Relaxed structures: Fd-3m YNi2(100) on P63/mmc MnAs(10-11)

3 cells of YNi2(100) on 3 of MnAs(10-11), with [001] along [2-1-1-3]; the film is strained by +1.6% and −4.6% in the plane and +1.8% along its normal. The learned potential PET-MAD placed the film on the substrate, for up to three pairs of terminations. DFT then relaxed up to 6 Å on each side of the interface, with the rest of the substrate held and the rest of the film rigid, and the same atoms of each slab alone.

The interface (30 As, 30 Mn, 42 Ni and 21 Y atoms), relaxed in r2SCAN+rVV10:
123
Lattice="1.868 6.5419 0 -11.208 0 0 0 0 40.32" pbc="T T F"
As -7.472 0.843 7.429
As -3.736 0.843 7.429
As 0 0.843 7.429
Mn -9.34 2.612 7.664
Mn -5.604 2.612 7.664
Mn -1.868 2.612 7.664
As -7.472 4.381 7.898
As -3.736 4.381 7.898
As 0 4.381 7.898
Mn -9.34 0.141 9.07
Mn -5.604 0.141 9.07
Mn -1.868 0.141 9.07
As -9.34 2.443 10.241
As -5.604 2.443 10.241
As -1.868 2.443 10.241
Mn -7.472 4.212 10.476
Mn -3.736 4.212 10.476
Mn 0 4.212 10.476
As -9.34 5.981 10.71
As -5.604 5.981 10.71
As -1.868 5.981 10.71
Mn -7.472 1.741 11.882
Mn -3.736 1.741 11.882
Mn 0 1.741 11.882
As -7.472 4.044 13.053
As -3.736 4.044 13.053
As 0 4.044 13.053
Mn -9.34 5.812 13.288
Mn -5.604 5.812 13.288
Mn -1.868 5.812 13.288
As -9.34 1.039 13.522
As -5.604 1.039 13.522
As -1.868 1.039 13.522
Mn -9.34 3.341 14.694
Mn -5.604 3.341 14.694
Mn -1.868 3.341 14.694
As -9.344 5.643 15.849
As -5.585 5.634 15.857
As -1.859 5.641 15.865
Mn -9.323 0.866 16.061
Mn -5.6 0.872 16.131
Mn -1.865 0.868 16.099
As -3.732 2.63 16.334
As 0.006 2.629 16.317
As -7.455 2.661 16.285
Mn -3.681 4.915 17.485
Mn 0.009 4.907 17.503
Mn -7.483 4.964 17.466
As -9.211 0.777 18.64
As -1.915 0.666 18.693
As -5.622 0.581 18.788
Mn -7.277 2.406 18.792
Mn -3.752 2.416 18.909
Mn -0.071 2.428 18.879
As -5.597 4.241 19.023
As -9.313 4.029 19.161
As -1.865 4.155 19.199
Mn -9.227 6.37 19.715
Mn -1.885 6.415 20.249
Mn -6.447 5.945 20.737
Ni -6.38 3.345 21
Ni 0.319 4.266 21.046
Ni -6.134 0.926 21.077
Ni -1.685 3.011 21.212
Ni -4.005 1.993 21.309
Ni -8.475 4.847 21.334
Y -9.059 2.156 21.38
Y -3.905 4.657 21.544
Y -1.485 0.405 21.992
Ni -9.986 0.189 22.947
Ni -4.385 0.242 22.901
Ni -1.247 4.702 22.909
Ni -5.643 2.462 23.042
Ni -0.063 2.503 23.004
Ni -6.775 4.582 22.993
Y -7.198 0.319 23.61
Y -9.598 4.512 23.733
Y -2.901 2.546 23.799
Ni -0.473 0.8 24.727
Ni -9.489 1.882 24.7
Ni -5.123 4.119 24.741
Ni -2.978 5.207 24.706
Ni -0.782 6.303 24.693
Ni -7.309 2.996 24.768
Y -5.019 1.327 25.633
Y -0.63 3.564 25.606
Y -7.451 5.74 25.616
Ni -7.791 1.362 26.521
Ni -2.184 1.362 26.524
Ni -9.033 3.543 26.524
Ni -3.432 3.543 26.521
Ni -4.675 5.723 26.524
Ni 0.927 5.724 26.521
Y -10.595 1.363 27.414
Y -6.237 3.544 27.414
Y -1.878 5.724 27.414
Ni -6.08 0.823 28.323
Ni -3.903 1.904 28.324
Ni -1.721 3.004 28.323
Ni 0.456 4.085 28.324
Ni -8.571 5.185 28.323
Ni -6.394 6.266 28.324
Y -1.566 0.273 29.209
Y -8.415 2.453 29.209
Y -4.056 4.634 29.209
Ni -9.954 0.262 30.162
Ni -4.388 0.285 30.163
Ni -5.595 2.443 30.162
Ni -0.029 2.466 30.163
Ni -6.878 4.647 30.163
Ni -1.237 4.624 30.162
Y -7.171 0.272 30.941
Y -2.812 2.453 30.941
Y -9.662 4.633 30.941
Ni -0.487 0.783 31.84
Ni -9.504 1.944 31.841
Ni -7.337 2.964 31.84
Ni -5.145 4.124 31.841
Ni -2.978 5.145 31.84
Ni -0.787 6.305 31.841
Y -4.992 1.36 32.902
Y -0.633 3.541 32.902
Y -7.482 5.721 32.902

The strained slab of Fd-3m YNi2(100) alone (42 Ni and 21 Y atoms), relaxed in r2SCAN+rVV10:
63
Lattice="1.868 6.5419 0 -11.208 0 0 0 0 25.6" pbc="T T F"
Ni -5.954 0.802 7.024
Ni -3.794 1.887 7.024
Ni -1.595 2.982 7.024
Ni 0.565 4.067 7.024
Ni -8.444 5.163 7.024
Ni -6.285 6.248 7.024
Y -1.45 0.254 7.266
Y -8.299 2.434 7.266
Y -3.94 4.615 7.266
Ni -4.242 0.22 8.631
Ni -9.864 0.288 8.632
Ni 0.117 2.401 8.631
Ni -5.505 2.469 8.632
Ni -6.733 4.581 8.631
Ni -1.147 4.649 8.632
Y -7.053 0.254 9.408
Y -2.694 2.434 9.408
Y -9.544 4.615 9.408
Ni -0.359 0.799 10.373
Ni -9.389 1.889 10.373
Ni -7.209 2.98 10.373
Ni -5.03 4.07 10.373
Ni -2.85 5.161 10.373
Ni -0.672 6.251 10.373
Y -4.874 1.345 11.291
Y -0.515 3.526 11.291
Y -7.364 5.706 11.291
Ni -7.676 1.343 12.179
Ni -2.07 1.343 12.182
Ni -8.919 3.524 12.182
Ni -3.318 3.524 12.179
Ni -4.561 5.705 12.182
Ni 1.041 5.705 12.179
Y -10.481 1.344 13.072
Y -6.122 3.525 13.072
Y -1.764 5.705 13.072
Ni -5.966 0.804 13.98
Ni -3.789 1.885 13.982
Ni -1.607 2.985 13.98
Ni 0.57 4.066 13.982
Ni -8.457 5.166 13.98
Ni -6.279 6.247 13.982
Y -1.451 0.254 14.866
Y -8.301 2.434 14.866
Y -3.942 4.615 14.866
Ni -9.84 0.243 15.82
Ni -4.273 0.266 15.82
Ni -5.481 2.424 15.82
Ni 0.085 2.447 15.82
Ni -6.764 4.628 15.82
Ni -1.123 4.605 15.82
Y -7.057 0.253 16.598
Y -2.698 2.434 16.598
Y -9.547 4.614 16.598
Ni -0.373 0.764 17.498
Ni -9.39 1.925 17.499
Ni -7.222 2.945 17.498
Ni -5.031 4.105 17.499
Ni -2.864 5.126 17.498
Ni -0.672 6.286 17.499
Y -4.877 1.341 18.56
Y -0.519 3.522 18.56
Y -7.368 5.702 18.56

The interface (30 As, 30 Mn, 42 Ni and 21 Y atoms), relaxed in r2SCAN+rVV10:
123
Lattice="1.868 6.5419 0 -11.208 0 0 0 0 38.4" pbc="T T F"
As -7.472 0.843 6.515
As -3.736 0.843 6.515
As 0 0.843 6.515
Mn -9.34 2.612 6.749
Mn -5.604 2.612 6.749
Mn -1.868 2.612 6.749
As -7.472 4.381 6.984
As -3.736 4.381 6.984
As 0 4.381 6.984
Mn -9.34 0.141 8.155
Mn -5.604 0.141 8.155
Mn -1.868 0.141 8.155
As -9.34 2.443 9.327
As -5.604 2.443 9.327
As -1.868 2.443 9.327
Mn -7.472 4.212 9.561
Mn -3.736 4.212 9.561
Mn 0 4.212 9.561
As -9.34 5.981 9.796
As -5.604 5.981 9.796
As -1.868 5.981 9.796
Mn -7.472 1.741 10.967
Mn -3.736 1.741 10.967
Mn 0 1.741 10.967
As -7.472 4.044 12.139
As -3.736 4.044 12.139
As 0 4.044 12.139
Mn -9.34 5.812 12.373
Mn -5.604 5.812 12.373
Mn -1.868 5.812 12.373
As -9.34 1.039 12.608
As -5.604 1.039 12.608
As -1.868 1.039 12.608
Mn -9.34 3.341 13.78
Mn -5.604 3.341 13.78
Mn -1.868 3.341 13.78
As -9.349 5.628 14.96
As -5.598 5.62 14.988
As -1.863 5.646 14.959
Mn -9.343 0.849 15.217
Mn -1.849 0.866 15.161
Mn -5.606 0.865 15.264
As -7.483 2.659 15.325
As -3.722 2.632 15.367
As 0.013 2.658 15.367
Mn -7.539 4.928 16.619
Mn -3.675 4.926 16.603
Mn 0.003 4.953 16.623
As -1.845 0.759 17.72
Mn -7.434 2.356 17.747
As -9.341 0.641 17.892
Mn -3.766 2.343 17.872
Mn 0.035 2.403 17.867
As -5.559 4.099 18.061
As -5.625 0.551 18.15
As -1.856 4.127 18.262
As -9.454 4.102 18.384
Mn -0.12 0.014 19.385
Mn -1.223 6.235 19.627
Ni -5.503 2.294 19.73
Mn -7.792 0.892 19.94
Y -7.339 4.575 20.079
Y -3.962 4.874 20.357
Y -1.651 2.397 20.554
Ni -10.352 0.925 21.487
Y 1.012 3.939 21.54
Ni 0.445 6.52 21.526
Ni -8.143 2.171 21.844
Ni -1.663 5.154 21.754
Ni -6.05 3.236 21.881
Y -4.221 1.272 22.154
Y -6.208 6.057 22.666
Ni -0.99 1.581 23.306
Ni -2.208 3.574 23.334
Ni -9.036 5.918 23.34
Ni -7.773 3.861 23.471
Ni -3.443 5.821 23.49
Ni -6.576 1.599 23.6
Y -9.581 1.827 24.141
Y -0.549 5.792 24.116
Y -4.873 3.661 24.283
Ni -4.816 0.953 25.221
Ni -2.669 2.013 25.163
Ni -0.543 3.18 25.208
Ni -9.534 4.339 25.208
Ni -7.349 5.44 25.234
Ni -5.149 6.43 25.266
Y -0.341 0.455 26.08
Y -7.213 2.636 26.09
Y -2.763 4.821 26.12
Ni -8.733 0.455 27.006
Ni -3.132 0.455 27.003
Ni -9.981 2.636 27.003
Ni -4.375 2.635 27.006
Ni -5.622 4.816 27.003
Ni -0.016 4.816 27.006
Y -5.936 0.455 27.897
Y -1.577 2.636 27.897
Y -8.426 4.817 27.897
Ni -10.437 1.01 28.796
Ni -8.284 2.082 28.798
Ni -6.078 3.191 28.796
Ni -3.925 4.263 28.798
Ni -1.72 5.371 28.796
Ni 0.434 6.444 28.798
Y -3.754 1.545 29.745
Y 0.604 3.726 29.745
Y -6.245 5.906 29.745
Ni -0.944 1.514 30.524
Ni -6.562 1.578 30.525
Ni -7.793 3.695 30.524
Ni -2.204 3.759 30.525
Ni -9.053 5.939 30.525
Ni -3.434 5.876 30.524
Y -9.358 1.545 31.845
Y -5 3.725 31.845
Y -0.641 5.906 31.845
Ni -4.83 0.998 32.145
Ni -2.669 2.093 32.143
Ni -0.471 3.178 32.145
Ni -9.518 4.274 32.143
Ni -7.321 5.359 32.145
Ni -5.16 6.455 32.143

The strained slab of Fd-3m YNi2(100) alone (42 Ni and 21 Y atoms), relaxed in r2SCAN+rVV10:
63
Lattice="1.868 6.5419 0 -11.208 0 0 0 0 25.6" pbc="T T F"
Y -9.211 1.721 6.448
Y -1.657 2.428 7.498
Y -4.181 6.451 7.905
Y -7.463 4.906 8.098
Ni -10.562 0.874 8.466
Ni -8.009 1.909 8.549
Ni -5.801 2.786 8.53
Ni -3.698 3.891 8.622
Ni 0.443 6.305 8.636
Ni -1.58 5.118 8.662
Y 0.818 3.493 9.326
Y -3.658 1.35 9.661
Ni -0.831 1.34 10.345
Ni -2.001 3.464 10.337
Ni -8.982 5.629 10.308
Ni -6.367 1.247 10.369
Ni -7.758 3.475 10.368
Ni -3.241 5.679 10.378
Y -9.025 0.917 10.883
Y -5.163 3.92 10.9
Y -0.479 5.612 11.283
Ni -0.326 2.91 12.132
Ni -9.396 3.967 12.131
Ni -4.699 0.776 12.199
Ni -2.509 1.839 12.194
Ni -7.263 5.081 12.214
Ni -4.986 6.25 12.237
Y -0.123 0.25 13.016
Y -7.051 2.376 12.994
Y -2.767 4.495 13.005
Ni -8.605 0.193 13.947
Ni -3.003 0.193 13.945
Ni -9.853 2.374 13.945
Ni -4.246 2.373 13.947
Ni -5.494 4.554 13.945
Ni 0.112 4.554 13.947
Y -5.807 0.193 14.838
Y -1.449 2.374 14.838
Y -8.298 4.555 14.838
Ni -10.309 0.748 15.738
Ni -8.155 1.82 15.739
Ni -5.95 2.929 15.738
Ni -3.797 4.001 15.739
Ni -1.591 5.109 15.738
Ni 0.562 6.182 15.739
Y -3.626 1.283 16.687
Y 0.733 3.464 16.687
Y -6.117 5.644 16.687
Ni -6.434 1.316 17.466
Ni -0.816 1.252 17.465
Ni -7.665 3.433 17.465
Ni -2.075 3.497 17.466
Ni -3.306 5.614 17.465
Ni -8.925 5.677 17.466
Y -9.23 1.283 18.786
Y -4.871 3.463 18.786
Y -0.512 5.644 18.786
Ni -4.702 0.736 19.087
Ni -2.541 1.831 19.085
Ni -0.343 2.916 19.087
Ni -9.39 4.012 19.085
Ni -7.192 5.097 19.087
Ni -5.032 6.193 19.085

The interface (30 As, 30 Mn, 42 Ni and 21 Y atoms), relaxed in r2SCAN+rVV10:
123
Lattice="1.868 6.5419 0 -11.208 0 0 0 0 40.32" pbc="T T F"
Mn -9.34 5.083 7.185
Mn -5.604 5.083 7.185
Mn -1.868 5.083 7.185
As -7.472 0.843 8.356
As -3.736 0.843 8.356
As 0 0.843 8.356
Mn -9.34 2.612 8.591
Mn -5.604 2.612 8.591
Mn -1.868 2.612 8.591
As -7.472 4.381 8.825
As -3.736 4.381 8.825
As 0 4.381 8.825
Mn -9.34 0.141 9.997
Mn -5.604 0.141 9.997
Mn -1.868 0.141 9.997
As -9.34 2.443 11.168
As -5.604 2.443 11.168
As -1.868 2.443 11.168
Mn -7.472 4.212 11.403
Mn -3.736 4.212 11.403
Mn 0 4.212 11.403
As -9.34 5.981 11.637
As -5.604 5.981 11.637
As -1.868 5.981 11.637
Mn -7.472 1.741 12.809
Mn -3.736 1.741 12.809
Mn 0 1.741 12.809
As -7.472 4.044 13.98
As -3.736 4.044 13.98
As 0 4.044 13.98
Mn -9.34 5.812 14.215
Mn -5.604 5.812 14.215
Mn -1.868 5.812 14.215
As -9.34 1.039 14.449
As -5.604 1.039 14.449
As -1.868 1.039 14.449
Mn -9.325 3.348 15.574
Mn -5.612 3.36 15.589
Mn -1.877 3.364 15.573
As -9.324 5.628 16.806
As -5.595 5.643 16.832
As -1.867 5.634 16.815
Mn -5.587 0.891 17.048
Mn -1.872 0.89 16.975
Mn -9.346 0.872 17.056
As 0 2.69 17.117
As -7.474 2.655 17.163
As -3.736 2.727 17.164
Mn -7.467 4.899 18.507
Mn 0.039 4.93 18.457
Mn -3.718 4.963 18.562
As -1.967 0.721 19.484
Mn 0.006 2.307 19.541
As -5.595 0.689 19.64
Mn -7.487 2.281 19.626
Mn -3.783 2.397 19.609
As -9.428 0.617 19.725
As -9.313 3.816 20.081
As -5.669 4.107 20.235
As -1.676 4.226 20.262
Ni -1.662 2.148 21.329
Ni -5.745 2.158 21.567
Y 1.365 6.014 21.563
Ni -9.938 2.149 21.75
Y -7.479 0.083 21.825
Y -3.761 0.231 21.955
Y -3.673 3.732 22.367
Ni -0.778 4.255 22.549
Y -7.702 3.756 22.793
Ni -9.679 0.134 23.056
Y -0.698 1.819 23.763
Ni -3.52 6.003 24.011
Ni -0.471 6.113 24.337
Ni -9.112 1.898 24.428
Ni 0.844 3.977 24.355
Ni -3.499 1.734 24.478
Ni -6.03 6.017 24.538
Ni -4.837 4.005 24.663
Y -6.282 1.732 24.862
Y -2.069 4.147 25.266
Y -8.777 5.916 25.312
Ni -4.035 0.156 26.24
Ni -8.635 3.379 26.236
Ni -1.825 1.214 26.26
Ni 0.363 2.34 26.28
Ni -6.516 4.462 26.328
Ni -4.349 5.648 26.315
Y -8.46 0.742 27.076
Y -4.222 2.813 27.113
Y 0.18 5.048 27.133
Ni -0.126 0.689 28.048
Ni -6.976 2.869 28.048
Ni -2.617 5.05 28.048
Ni -5.728 0.688 28.051
Ni -1.369 2.869 28.051
Ni -8.218 5.05 28.051
Y -2.93 0.689 28.942
Y -9.779 2.869 28.942
Y -5.421 5.05 28.942
Ni -9.637 0.135 29.843
Ni -7.431 1.243 29.841
Ni -5.278 2.316 29.843
Ni -3.073 3.424 29.841
Ni -0.919 4.496 29.843
Ni 1.286 5.605 29.841
Y -0.749 1.779 30.79
Y -7.598 3.959 30.79
Y -3.24 6.14 30.79
Ni -9.146 1.748 31.569
Ni -3.557 1.812 31.57
Ni -4.788 3.928 31.569
Ni 0.802 3.992 31.57
Ni -0.429 6.109 31.569
Ni -6.047 6.173 31.57
Y -6.353 1.778 32.89
Y -1.994 3.959 32.89
Y -8.843 6.139 32.89
Ni -4.022 0.146 33.188
Ni -1.825 1.231 33.19
Ni 0.336 2.327 33.188
Ni -8.674 3.412 33.19
Ni -6.513 4.507 33.188
Ni -4.315 5.592 33.19
